Relaxed surfaces of Li3TlIn2Cd6Te4Se8 (P-4)

Miller indices refer to the conventional cell with roughly a = 6.2 Å, c = 18.4 Å. A slab's termination, or an adsorbate's site, needn't be the most stable one. Unless it was free, the lattice is the bulk crystal's, which may come from another functional.

A (001) slab (6 Cd, 2 In, 3 Li, 8 Se, 4 Te and 1 Tl atoms), relaxed in r2SCAN+rVV10:
24
Lattice="6.1879 0 0 0 6.1879 0 0 0 32.635" pbc="T T F"
Cd 0 3.094 8.512
Se 4.442 1.357 8.555
Se 1.746 4.831 8.555
Cd 0 0 10.074
Cd 3.094 3.094 10.099
Se 1.503 1.577 11.609
Se 4.685 4.611 11.609
Li 3.094 0 12.809
In 0 3.094 13.115
Te 4.622 1.374 14.625
Te 1.565 4.814 14.625
Li 0 0 16.317
Tl 3.094 3.094 16.317
Te 1.374 1.565 18.01
Te 4.814 4.622 18.01
In 3.094 0 19.52
Li 0 3.094 19.826
Se 4.611 1.503 21.026
Se 1.577 4.685 21.026
Cd 3.094 3.094 22.536
Cd 0 0 22.561
Cd 3.094 0 24.123
Se 1.357 1.746 24.08
Se 4.831 4.442 24.08

A (110) slab (18 Cd, 6 In, 9 Li, 24 Se, 12 Te and 3 Tl atoms), relaxed in r2SCAN+rVV10 with the first 24 atoms held:
72
Lattice="8.751 0 0 0 18.3547 0 0 0 25.5679" pbc="T T F"
Te 4.493 1.689 11.576
In 2.188 3.232 11.688
Li 6.563 3.457 11.688
Se 4.412 7.687 11.692
Se 8.714 7.687 11.683
Cd 2.188 9.117 11.688
Cd 6.563 9.237 11.688
Se 4.392 13.661 11.679
Se 8.734 13.661 11.696
Li 2.188 14.898 11.688
In 6.563 15.123 11.688
Te 8.634 1.689 11.8
Se 2.193 10.668 13.839
Te 2.076 16.665 13.758
Li 0 0 13.875
Tl 4.376 0 13.875
Se 2.179 4.694 13.859
Se 6.572 4.694 13.892
Cd 0 6.204 13.875
Cd 4.376 6.182 13.875
Se 6.558 10.668 13.912
Cd 0 12.151 13.875
Cd 4.376 12.173 13.875
Te 6.675 16.665 13.992
Te 4.32 1.645 6.88
Te 0.052 1.571 7.089
Se 0.042 13.505 7.137
Se 0.045 7.558 7.164
Se 4.34 7.564 7.168
Se 4.355 13.547 7.172
Li 6.602 14.738 7.487
Li 2.241 3.099 7.692
Cd 6.57 8.684 7.824
In 2.176 14.653 7.8
In 6.479 2.822 7.856
Cd 2.191 8.822 7.88
Li 4.364 0.199 9.204
Cd 0.034 6.241 9.437
Cd 4.36 6.248 9.442
Cd 4.415 12.223 9.432
Cd 8.716 12.238 9.438
Te 6.427 16.703 9.385
Tl 0 0.001 9.472
Se 6.57 10.69 9.488
Se 2.197 4.716 9.559
Se 6.569 4.747 9.558
Se 2.187 10.752 9.608
Te 2.355 16.729 9.589
Te 0.13 1.655 16.012
Se 0.013 7.753 16.008
Se 4.363 7.764 15.993
Se 4.398 13.717 16.031
Se 8.715 13.772 15.983
In 6.557 3.201 16.055
Li 2.229 3.463 16.149
Cd 2.181 9.278 16.123
In 2.21 15.145 16.094
Te 4.268 1.644 16.209
Cd 6.566 9.231 16.169
Li 6.51 15.106 16.349
Cd 0.128 5.77 17.687
Cd 4.297 5.803 17.692
Cd 4.33 11.739 17.718
Cd 0.019 11.81 17.684
Tl 8.523 17.85 17.797
Li 4.422 18.058 18.088
Se 6.579 4.616 18.233
Se 2.222 4.551 18.416
Se 2.154 10.554 18.42
Se 6.569 10.624 18.387
Te 2.198 16.528 18.485
Te 6.425 16.46 18.769

A (103) slab (18 Cd, 6 In, 9 Li, 24 Se, 12 Te and 3 Tl atoms), relaxed in r2SCAN+rVV10 with the first 24 atoms held:
72
Lattice="6.1879 0 0 0 26.1057 0 0 0 25.627" pbc="T T F"
Cd 3.094 1.958 11.628
Se 1.553 4.117 11.586
In 3.094 6.233 11.551
Te 1.385 8.419 11.557
Se 1.525 25.927 11.625
Tl 3.094 10.705 11.673
Te 1.55 13.108 11.673
Se 1.529 17.309 11.744
Cd 3.094 19.452 11.719
Se 1.576 21.626 11.685
Cd 3.094 23.8 11.716
Li 3.094 15.335 11.956
Li 0 3.874 13.566
Te 4.803 6.214 13.738
Se 4.635 1.891 13.786
Li 0 8.505 13.849
Cd 0 21.516 13.806
Se 4.663 23.685 13.842
Cd 0 25.848 13.788
Se 4.659 15.101 13.928
Cd 0 17.267 13.91
Se 4.612 19.393 13.892
In 0 12.977 13.972
Te 4.637 10.677 14.076
Te 1.487 12.852 6.868
Se 1.456 8.416 7.004
Se 1.385 4.122 7.112
Te 1.388 17.482 7.168
Se 1.446 21.589 7.194
Se 1.425 25.936 7.168
In 2.629 10.496 7.745
Li 2.986 19.773 7.703
Cd 2.663 6.217 7.804
Cd 2.653 1.966 7.876
Tl 2.746 15.175 7.95
Cd 2.643 23.748 7.86
Li 0.012 8.265 9.123
Li 0.113 12.905 9.302
Cd 0.033 4.09 9.376
Se 4.663 6.299 9.445
Te 4.822 10.64 9.359
Cd 0.157 21.664 9.43
Cd 0.037 25.857 9.402
Se 4.68 1.955 9.496
Se 4.645 23.741 9.545
In 0.034 17.54 9.629
Se 4.644 19.543 9.559
Te 4.807 15.077 9.815
Se 1.59 21.574 15.921
Se 1.558 25.813 15.92
In 3.224 1.722 16.038
Te 1.307 3.845 15.958
Te 1.649 8.599 15.966
Se 1.586 12.908 16.036
Se 1.628 17.247 15.979
Tl 3.07 5.998 16.055
Cd 3.221 23.755 16.135
Cd 3.141 15.099 16.17
Cd 3.134 19.481 16.165
Li 3.06 10.886 16.431
Cd 5.785 17.222 17.614
Cd 5.775 21.575 17.612
In 5.698 8.631 17.659
Cd 5.77 12.946 17.7
Li 6.023 25.666 17.816
Li 5.99 4.017 18.19
Se 4.587 19.356 18.326
Se 4.596 23.69 18.298
Te 4.555 1.805 18.378
Se 4.601 10.767 18.443
Se 4.529 15.074 18.387
Te 4.496 6.341 18.534

A (102) slab (12 Cd, 4 In, 6 Li, 16 Se, 8 Te and 2 Tl atoms), relaxed in r2SCAN+rVV10 with the first 18 atoms held:
48
Lattice="6.1879 0 0 0 22.1372 0 0 0 24.7596" pbc="T T F"
Se 1.525 2.808 10.619
Te 4.637 13.934 10.888
Cd 3.094 0.74 11.126
Li 0 11.759 11.092
Te 4.803 9.492 11.433
Se 1.576 20.739 11.523
Li 0 7.163 11.725
Cd 3.094 18.615 11.983
Se 4.635 5.262 12.331
Se 1.529 16.519 12.429
Cd 0 3.156 12.754
Li 3.094 14.625 13.024
Se 4.663 1.045 13.232
Te 1.55 12.386 13.185
Cd 0 21.048 13.624
Tl 3.094 10.029 13.657
Te 1.385 7.766 13.993
Se 4.612 18.985 14.125
Se 4.933 9.005 7.429
Se 4.508 4.503 7.915
Te 1.262 15.683 7.864
Li 3.499 17.052 8.124
Cd 5.778 6.714 8.247
Te 0.946 10.892 8.413
Se 4.383 0.303 8.826
Cd 5.701 2.527 9.017
Tl 2.542 13.223 9.004
In 3.063 9.182 9.266
Se 1.651 7.004 9.794
Se 4.693 18.242 9.872
Cd 5.777 20.624 9.9
Cd 3.159 4.894 10.157
In 0.074 16.138 10.336
In 3.242 5.737 14.501
Cd 6.176 16.83 14.703
Se 1.605 3.606 14.8
Cd 2.658 1.244 14.859
Se 4.665 14.722 14.906
In 6.165 12.574 15.573
Cd 2.576 19.279 15.721
Se 1.29 21.524 15.894
Li 5.841 8.148 16.132
Te 4.439 10.468 16.109
Cd 2.644 14.932 16.544
Li 0.404 4.593 16.693
Se 1.46 17.283 16.801
Te 4.369 5.963 16.956
Se 1.331 13.077 17.629
